Relaxed structures: LaOCl on GeSe

In the stack, the two sheets are strained by up to about 3% to share a cell.

The stack (Cl18Ge16La18O18Se16), relaxed in r2SCAN+rVV10:
86
Lattice="11.9236 0 0 -3.8469 11.8189 0 0 0 25.2711" pbc="T T F"
Ge 3.82 5.72 6.941
Ge 0.303 2.777 6.99
Ge 6.273 2.771 7.033
Ge 9.788 5.724 7.016
Ge 1.373 8.682 7.021
Ge 7.335 8.681 6.996
Ge -1.083 11.639 7.043
Ge 4.876 11.642 7.033
Se 0.213 0.19 7.132
Se 3.723 3.134 7.098
Se 9.676 3.144 7.127
Se 1.264 6.103 7.058
Se 7.236 6.096 7.11
Se 4.779 9.061 7.101
Se 6.173 0.189 7.186
Se -1.179 9.056 7.166
Se 0.731 3.15 9.435
Se 4.226 6.078 9.387
Se 3.191 0.203 9.509
Se 9.159 0.188 9.495
Se 6.697 3.155 9.495
Ge 0.865 5.736 9.526
Se -1.705 6.091 9.475
Se 1.809 9.034 9.49
Se 7.747 9.041 9.454
Ge 3.286 2.798 9.563
Ge 9.259 2.779 9.595
Ge 6.781 5.744 9.562
Ge -1.627 8.669 9.611
Ge 4.365 8.653 9.555
Ge 1.893 11.618 9.64
Ge 7.867 11.628 9.589
Cl 0.328 2.127 12.866
Cl 4.31 2.128 12.855
Cl 8.281 2.128 12.855
Cl 0.366 6.075 12.86
Cl 4.359 6.083 12.877
Cl 8.331 6.079 12.86
Cl 0.419 10.032 12.851
Cl 4.384 10.023 12.86
Cl 8.377 10.028 12.855
La 2.299 0.168 14.29
La 6.272 0.168 14.289
La 10.248 0.169 14.296
La 2.342 4.105 14.302
La 6.317 4.107 14.298
La 10.291 4.107 14.294
La 2.383 8.05 14.294
La 6.36 8.048 14.297
La -1.591 8.05 14.293
O 0.312 0.168 15.569
O 4.286 0.169 15.565
O 8.261 0.168 15.566
O 2.321 2.139 15.572
O 6.295 2.138 15.571
O 10.269 2.139 15.571
O 0.354 4.108 15.564
O 4.329 4.107 15.567
O 8.304 4.107 15.563
O -1.611 6.079 15.57
O 2.361 6.078 15.569
O 6.339 6.077 15.574
O 0.396 8.049 15.56
O 4.371 8.049 15.566
O 8.347 8.05 15.562
O -1.57 10.018 15.569
O 2.405 10.017 15.571
O 6.381 10.017 15.57
La 0.333 2.137 16.841
La 4.309 2.136 16.842
La 8.282 2.137 16.842
La 0.374 6.08 16.84
La 4.35 6.079 16.841
La 8.326 6.078 16.84
La 0.418 10.019 16.839
La 4.393 10.019 16.84
La 8.369 10.018 16.841
Cl 2.304 0.169 18.293
Cl 6.274 0.168 18.296
Cl 10.246 0.169 18.293
Cl 2.341 4.111 18.291
Cl 6.318 4.106 18.293
Cl 10.29 4.108 18.291
Cl -1.589 8.048 18.29
Cl 2.383 8.049 18.29
Cl 6.362 8.046 18.29
